Relaxed surfaces of ZnNiP2S6 (P21)

Miller indices refer to the conventional cell with roughly a = 5.9 Å, b = 12.8 Å, c = 5.9 Å, beta = 120.0°. A slab's termination, or an adsorbate's site, needn't be the most stable one. Unless it was free, the lattice is the bulk crystal's, which may come from another functional.

A (010) slab (2 Ni, 4 P, 12 S and 2 Zn atoms), relaxed in r2SCAN+rVV10 with the first 8 atoms held:
20
Lattice="5.8762 0 0 -2.9369 5.0889 0 0 0 23.5165" pbc="T T F"
P 1.963 1.681 9.643
S 3.939 1.632 10.122
S 1.018 3.422 10.117
S -2.01 5.085 10.117
S 2.879 0 13.399
S 0.038 1.665 13.395
S 2.957 3.457 13.397
P 0.979 3.404 13.87
S 2.995 0.003 6.988
S -0.014 1.631 6.989
S 2.9 3.423 6.988
P 1.96 1.686 7.468
Zn -0.981 3.382 8.551
Ni 1.962 5.079 8.554
Ni 0.978 0.011 14.964
Zn 3.916 1.707 14.963
P 0.979 3.403 16.046
S 1.918 1.667 16.526
S -0.996 3.457 16.527
S 2.013 5.086 16.527
